Relaxed structures: amorphous Si67Ca33 oxynitride with 18% N

A learned potential made each cell by melting and quenching, and DFT then relaxed it at 0 K.

A cell of the glass, with its volume free (Ca13N10O48Si25), relaxed in r2SCAN+rVV10:
96
Lattice="10.8583 0 0 0 10.8583 0 0 0 10.8583" pbc="T T T"
Ca 2.078 10.589 0.031
Ca 4.34 3.903 0.168
Si 4.886 8.637 0.215
Ca 7.87 9.478 0.651
O 9.988 0.313 0.918
O 3.881 7.533 0.914
O 2.308 4.365 0.974
O 5.729 9.539 1.217
O 0.716 6.574 1.33
Si 9.951 6.842 1.296
O 9.317 5.316 1.632
O 9.625 2.856 1.808
Si 1.71 5.378 2.048
Si 10.145 1.297 2.221
O 1.99 10.086 2.212
O 5.372 6.318 2.509
Si 3.936 7.13 2.5
O 0.842 1.509 2.647
Si 9.977 4.241 2.664
O 9.825 7.751 2.715
Ca 7.432 2.377 2.954
O 0.637 4.518 2.962
O 7.723 9.248 2.987
N 2.653 6.243 3.111
O 5.59 1.27 3.204
Si 1.803 0.357 3.318
Ca 1.198 8.202 3.317
O 9.12 0.904 3.368
Ca 5.604 9.774 3.352
O 3.887 8.41 3.501
O 7.744 6.622 3.644
Si 8.501 8.07 3.729
Si 6.24 6.069 3.843
O 3.131 0.964 4.029
O 6.398 4.434 3.988
O 9.215 4.108 4.056
Si 4.645 1.38 4.492
O 0.866 10.532 4.5
O 5.55 6.796 5.092
N 4.758 2.873 5.3
N 7.618 2.507 5.387
Si 6.318 3.586 5.425
Ca 3.306 7.229 5.426
N 8.729 8.483 5.363
O 5.255 0.22 5.525
Ca 8.863 0.219 5.473
O 2.058 3.183 5.486
Si 9.045 3.387 5.518
O 0.4 7.325 5.599
O 10.308 2.355 5.743
Si 1.273 10.379 6.111
Si 3.48 3.447 6.238
O 2.516 9.394 6.163
Si 10.108 8.235 6.3
Si 0.924 2.524 6.491
O 9.061 4.608 6.647
O 6.49 4.69 6.636
O 3.679 5.017 6.592
Ca 6.857 7.444 6.739
O 1.447 1.009 6.766
N 10.657 9.835 6.797
Si 5.468 10.696 7.131
O 5.54 9.111 7.208
Ca 0.512 5.757 7.369
O 3.525 2.69 7.648
O 0.802 3.556 7.679
Si 7.745 4.552 7.727
O 6.73 0.661 7.788
O 2.582 6.851 7.764
O 4.141 0.287 7.991
Si 3.64 5.69 8.136
N 9.894 7.838 8.07
Ca 3.244 8.925 8.241
O 5.123 6.338 8.432
Si 10.609 9.412 8.5
N 7.693 3.173 8.583
N 7.754 6.077 8.677
Si 3.914 1.673 8.83
Si 6.943 1.769 9.077
O 1.191 9.46 9.179
O 3.222 4.723 9.307
Si 9.315 6.739 9.326
O 9.586 10.394 9.324
O 10.255 5.395 9.397
O 5.345 2.106 9.515
Si 6.278 6.274 9.647
Ca 1.286 3.544 9.866
O 2.823 1.718 9.999
O 10.361 2.164 9.997
O 3.923 9.541 10.191
Si 9.43 0.895 10.262
O 6.114 7.796 10.265
N 7.775 1.165 10.439
Ca 8.763 3.855 10.487
O 6.193 5.06 10.669
N 9.202 7.515 10.833

A cell of the glass, with its volume free (Ca13N12O51Si28), relaxed in r2SCAN+rVV10:
104
Lattice="11.1356 0 0 0 11.1356 0 0 0 11.1356" pbc="T T T"
O 10.378 10.088 0.113
O 3.376 0.82 0.231
O 7.08 8.698 0.275
O 0.934 8.26 0.448
O 1.747 5.745 0.463
O 5.17 5.998 0.58
O 6.195 11.079 0.574
Si 1.765 1.054 0.776
Ca 6.391 2.08 0.847
O 3.305 7.933 0.927
O 8.913 3.828 1.07
Ca 0.02 4.316 1.207
Si 1.872 7.158 1.211
Si 0.314 9.618 1.185
Ca 3.533 4.278 1.525
Si 4.613 7.125 1.548
N 1.726 2.525 1.584
N 1.426 10.784 1.646
Si 7.108 8.539 2.003
Ca 3.835 10.156 2.041
O 7.573 7.001 2.141
O 5.422 8.428 2.108
O 10.237 6.131 2.16
O 4.859 2.686 2.549
O 10.768 8.954 2.55
O 3.806 6.423 2.829
O 1.345 7.092 2.763
O 6.921 1.302 2.993
Ca 8.449 5.161 3.048
Si 10.846 7.341 3.021
N 7.739 9.687 2.999
Si 1.514 2.67 3.244
O 11.048 3.081 3.371
O 2.188 4.207 3.534
Si 7.96 0.103 3.619
N 9.545 0.711 3.625
Si 5.598 1.923 3.728
O 2.979 8.954 3.799
Ca 0.59 10.703 4.04
Si 3.453 7.471 4.146
Si 9.874 2.255 4.173
O 1.954 1.548 4.309
O 8.689 3.318 4.409
O 4.795 0.662 4.497
O 10.257 7.355 4.518
O 4.979 7.379 4.725
Si 2.652 4.875 4.947
O 6.016 2.853 5.025
O 4.236 4.564 5.038
Ca 8.587 8.948 5.143
N 7.354 0.021 5.293
N 2.503 6.532 5.362
Si 5.744 10.968 5.644
O 10.57 2.027 5.717
Si 5.386 4.027 6.031
O 5.081 9.553 5.981
O 1.845 3.968 6.051
Si 5.484 7.985 6.134
O 10.834 9.91 6.052
Ca 7.836 2.21 6.211
Ca 3.163 1.749 6.338
O 6.654 4.968 6.391
N 7.084 7.7 6.443
Ca 11.108 7.538 6.568
O 5.224 0.628 7.056
Si 2.924 6.784 7.105
O 4.465 7.259 7.238
Si 10.571 2.236 7.302
O 4.752 3.355 7.32
Si 7.265 6.283 7.301
O 8.891 5.969 7.36
O 9.408 3.375 7.578
Si 1.447 4.373 7.618
Si 10.95 10.439 7.588
O 1.312 0.072 7.804
O 1.868 7.762 7.754
N 10.029 0.78 8.039
O 2.812 5.3 7.955
N 0.182 5.393 7.957
N 0.917 2.733 8.054
Si 9.753 4.881 8.185
O 7.402 1.137 8.251
Si 5.913 0.512 8.528
N 10.627 9.173 8.603
O 3.062 1.519 8.829
O 6.718 6.157 8.799
Si 1.447 1.312 8.878
Si 8.74 0.784 9.173
O 5.882 10.187 9.232
Ca 5.101 4.74 9.35
Ca 0.576 7.214 9.587
O 5.395 1.55 9.667
O 9.383 4.695 9.787
N 8.368 10.423 9.856
Si 9.666 9.258 9.996
Si 3.897 1.843 10.193
O 8.872 2.036 10.226
O 9.454 7.699 10.349
O 0.993 1.187 10.417
O 6.936 3.848 10.514
Si 6.85 10.114 10.626
O 3.899 3.347 10.676
Si 8.501 3.581 10.667
Ca 7.636 6.503 10.886

A cell of the glass, with its volume free (Ca13N10O48Si25), relaxed in r2SCAN+rVV10:
96
Lattice="10.8687 0 0 0 10.8687 0 0 0 10.8687" pbc="T T T"
N 8.971 2.723 0.202
O 6.656 7.687 0.224
O 9.412 10.865 0.282
Si 3.511 9.715 0.409
Si 10.476 3.298 0.733
N 0.747 2.079 0.764
N 3.456 2.789 0.817
Si 8.212 7.587 0.759
O 6.102 2.773 1.139
O 8.344 6.097 1.323
O 4.921 5.139 1.592
Si 2.022 2.45 1.745
Si 4.721 3.594 1.702
O 8.389 8.896 1.736
O 0.155 9.123 1.701
Si 9.654 9.95 1.685
O 3.249 9.574 2
O 10.14 3.727 2.377
Ca 5.404 7.085 2.516
Ca 7.911 2.14 2.62
O 1.872 3.88 2.582
O 9.396 0.134 2.986
N 2.406 1.329 2.991
O 4.667 3.016 3.246
Si 0.533 4.421 3.267
O 0.241 5.983 3.29
Si 2.972 10.571 3.28
Ca 8.739 5.364 3.369
O 3.552 7.008 3.737
Ca 1.402 7.883 3.676
O 7.284 6.817 3.79
N 4.484 0.315 3.871
Si 3.777 1.858 3.921
O 7.19 0.438 4.247
O 1.972 9.927 4.345
O 7.634 3.441 4.436
Si 8.733 10.71 4.537
N 5.915 8.881 4.594
O 8.677 9.08 4.636
O 0.354 3.755 4.765
Si 7.352 8.08 4.751
Si 5.772 10.528 4.768
O 3.409 4.688 5.018
Si 3.612 6.296 5.171
Ca 1.006 0.996 5.422
O 3.133 2.226 5.408
O 9.36 5.334 5.724
N 9.498 0.596 5.804
O 2.225 6.922 5.849
Si 6.983 3.378 5.898
O 5.396 3.093 6.031
Si 3.816 3.559 6.109
Si 10.557 4.25 6.184
O 4.777 6.515 6.247
O 7.683 7.448 6.297
O 5.51 10.795 6.344
O 7.068 4.829 6.704
Si 8.233 5.966 6.75
O 7.657 2.246 6.928
Ca 5.117 8.592 6.891
O 0.644 5.276 7.019
Si 9.255 1.692 7.071
O 0.429 8.079 7.089
N 10.337 2.963 7.195
Si 1.381 6.706 7.221
O 1.088 10.835 7.351
O 3.459 4.015 7.58
Si 1.196 9.357 7.886
O 2.821 8.969 8.044
Ca 6.316 0.652 8.128
Ca 5.211 5.283 8.216
O 8.766 6.2 8.22
Ca 9.053 8.52 8.362
O 9.216 0.982 8.687
N 2.041 6.549 8.778
O 6.805 9.277 8.814
Ca 1.456 4.148 8.911
N 4.815 7.475 9.106
Si 3.168 7.736 9.147
O 2.301 2.141 9.186
O 0.414 9.273 9.307
O 6.592 3.907 9.581
Ca 0.723 0.645 9.69
O 4.919 1.884 9.674
Si 5.873 8.51 9.912
Ca 8.594 5.016 10.136
O 7.14 1.183 10.209
Si 8.769 1.265 10.305
Si 3.396 1.831 10.276
Si 6.262 2.584 10.388
O 9.23 7.7 10.392
O 2.957 0.253 10.703
O 10.843 4.652 10.738
O 2.755 8.401 10.651
Ca 0.523 7.522 10.835
O 5.058 9.634 10.831

A cell of the glass, with its volume free (Ca13N12O51Si28), relaxed in r2SCAN+rVV10:
104
Lattice="11.0943 0 0 0 11.0943 0 0 0 11.0943" pbc="T T T"
O 4.692 9.585 0.016
O 10.315 0.435 0.191
O 6.815 2.537 0.446
Si 9.48 7.543 1.029
O 8.06 10.507 0.954
O 10.418 8.944 1.183
Si 9.626 10.4 1.223
Ca 8.087 4.394 1.257
O 2.557 10.979 1.387
Si 10.47 1.538 1.509
O 0.91 1.927 1.492
Si 2.295 4.078 1.49
N 9.975 6.101 1.605
O 8.018 7.978 1.603
O 9.308 2.581 1.672
O 3.158 5.464 1.83
O 2.698 8.26 1.811
O 3.107 2.711 1.908
Si 2.274 1.28 2.107
Ca 7.382 1.231 2.177
O 0.907 4.321 2.269
N 6.222 6.066 2.322
Ca 4.407 9.873 2.26
N 10.244 0.182 2.596
Si 2.662 6.855 2.588
Si 11.076 5.584 2.722
Si 7.058 7.45 2.847
O 5.565 3.437 2.887
O 5.266 0.832 3.087
O 1.106 6.741 3.093
Ca 0.989 9.435 3.12
O 6.176 8.755 3.227
Si 6.13 4.863 3.47
O 2.16 0.82 3.695
O 7.762 4.414 3.664
O 3.657 7.091 3.809
Si 5.175 2.209 3.906
O 9.576 9.378 4.045
O 10.307 5.097 4.082
N 8.199 7.032 4.161
Si 9.611 11.022 4.191
N 8.12 0.595 4.39
Si 8.771 5.45 4.435
N 3.763 2.564 4.852
N 5.302 5.135 4.973
Si 3.011 0.999 5.115
O 6.331 2.366 5.072
Si 9.064 8.22 5.124
O 1.701 9.035 5.109
Ca 6.179 9.947 5.13
Si 4.179 6.495 5.197
O 10.68 0.328 5.362
O 4.061 10.901 5.385
Si 7.578 1.516 5.65
Si 4.144 3.997 5.747
N 3.052 5.35 5.899
O 8.483 5.172 6.01
O 4.787 7.746 6.016
N 10.378 7.715 5.993
O 7.908 8.788 6.141
Si 0.801 8.344 6.265
O 1.942 0.94 6.365
O 8.581 2.516 6.473
Si 0.467 0.272 6.735
O 6.969 0.458 6.753
Ca 6.698 6.78 6.778
Si 8.494 4.004 7.113
Ca 3.401 9.398 7.067
O 4.636 3.456 7.207
O 0.518 9.795 7.243
Si 2.202 5.866 7.259
N 1.795 7.448 7.324
O 7.089 4.17 7.893
O 11.084 1.147 7.985
O 9.788 4.202 8.046
Ca 9.48 8.681 7.985
Si 6.909 0.015 8.323
Si 5.502 4.315 8.284
O 8.24 6.855 8.3
N 2.039 4.695 8.408
O 5.129 5.846 8.398
N 5.602 10.159 8.665
O 8.303 10.434 8.84
Ca 1.598 2.398 9.029
O 6.952 1.512 9.119
O 2.97 10.445 9.251
Ca 9.377 1.331 9.382
Si 10.184 4.452 9.617
O 5.29 3.592 9.745
Si 8.142 6.496 9.829
Si 4.475 10.623 9.83
Si 1.759 5.418 9.908
O 0.127 5.652 9.972
O 10.692 3.036 10.135
O 8.733 4.996 10.225
Si 5.948 2.164 10.273
O 4.725 1.088 10.399
O 2.598 6.701 10.384
O 9.182 7.641 10.486
O 6.749 6.732 10.554
Ca 6.922 9.077 10.682
Ca 2.312 8.95 10.814
O 2.179 4.136 10.949
Ca 4.755 5.895 10.883

A cell of the glass, with its volume free (Ca14N12O52Si28), relaxed in r2SCAN+rVV10:
106
Lattice="11.3443 0 0 0 11.3443 0 0 0 11.3443" pbc="T T T"
O 10.256 0.014 0.105
O 4.599 6.632 0.094
Ca 8.314 1.265 0.255
Si 7.483 4.088 0.869
Ca 5.829 8.545 0.894
N 1.129 1.35 1.026
N 6.53 2.78 1.346
O 7.993 7.579 1.279
Si 11.021 0.628 1.451
O 2.016 8.022 1.592
O 4.407 1.341 1.902
O 4.009 3.858 1.94
O 9.849 1.521 2.123
O 7.923 5.02 2.183
Ca 3.602 6.017 2.178
Si 5.154 2.816 2.332
O 3.035 10.454 2.336
O 11.249 10.547 2.261
Ca 1.811 3.116 2.367
Si 7.514 6.624 2.501
N 5.834 6.741 2.781
Si 2.419 9.007 2.763
Si 3.512 0.501 3
O 5.991 9.277 3.226
O 7.359 0.191 3.341
O 1.905 5.225 3.293
Ca 8.149 2.187 3.376
O 3.611 8.161 3.565
O 2.521 1.446 3.806
Si 5.255 7.903 3.826
Si 11.213 10.019 3.767
O 5.604 2.823 3.894
O 8.325 6.946 3.955
O 10.162 8.817 3.959
O 1.36 9.335 4.004
Si 6.274 10.662 4.039
O 4.72 0.035 4.075
O 10.953 4.521 4.39
Si 1.041 5.165 4.627
O 10.846 11.281 4.706
Si 9.187 7.992 4.954
Ca 9.083 5.067 5.193
O 5.217 7.724 5.395
O 9.119 2.069 5.475
O 1.055 6.624 5.459
Si 5.477 3.016 5.559
O 8.212 9.106 5.619
O 1.825 4.201 5.739
N 6.105 10.444 5.745
Si 4.696 0.066 5.907
Si 10.33 0.947 5.853
N 6.997 3.766 5.93
O 4.4 4.241 5.888
Ca 2.901 8.316 5.998
Ca 2.394 1.654 6.136
N 9.827 7.03 6.149
O 3.305 10.697 6.238
N 4.827 1.661 6.273
O 0.211 1.735 6.457
Si 8.19 2.877 6.696
Ca 5.617 6.028 6.671
Si 0.031 6.973 6.714
Si 7.103 9.503 6.718
Si 3.028 4.64 6.796
O 9.532 0.02 6.916
O 3.358 6.203 7.054
O 0.765 8.365 7.299
O 9.259 3.828 7.469
O 6.676 8.085 7.487
O 7.605 1.724 7.666
Si 8.449 0.392 8.046
Ca 0.208 3.244 8.019
O 0.22 5.857 7.951
N 2.664 3.6 8.07
N 7.399 10.433 8.155
Si 0.712 9.05 8.818
O 4.742 10.547 8.86
Si 6.965 7.651 9.037
O 5.877 6.391 9.113
O 2.297 9.494 9.103
N 10.813 9.973 9.275
O 9.192 0.812 9.413
O 8.401 7.127 9.399
Si 6.273 10.44 9.445
Ca 8.762 4.857 9.529
N 0.493 1.394 9.579
Si 0.542 6.049 9.598
Si 2.862 4.116 9.655
Si 10.701 0.183 9.844
O 0.608 7.709 9.817
Si 3.473 10.333 9.9
O 4.525 4.293 10.021
O 6.511 8.879 10.038
N 1.998 5.464 10.131
O 2.982 0.449 10.407
O 10.558 5.697 10.413
Si 5.359 5.606 10.489
O 6.484 0.208 10.576
O 2.612 2.852 10.714
Si 1.65 1.484 10.784
Ca 4.824 1.874 10.932
Ca 2.668 7.661 10.869
Ca 9.753 7.897 11.003
O 6.764 5.115 11.123
O 4.02 9.437 11.097
O 8.663 3.483 11.31
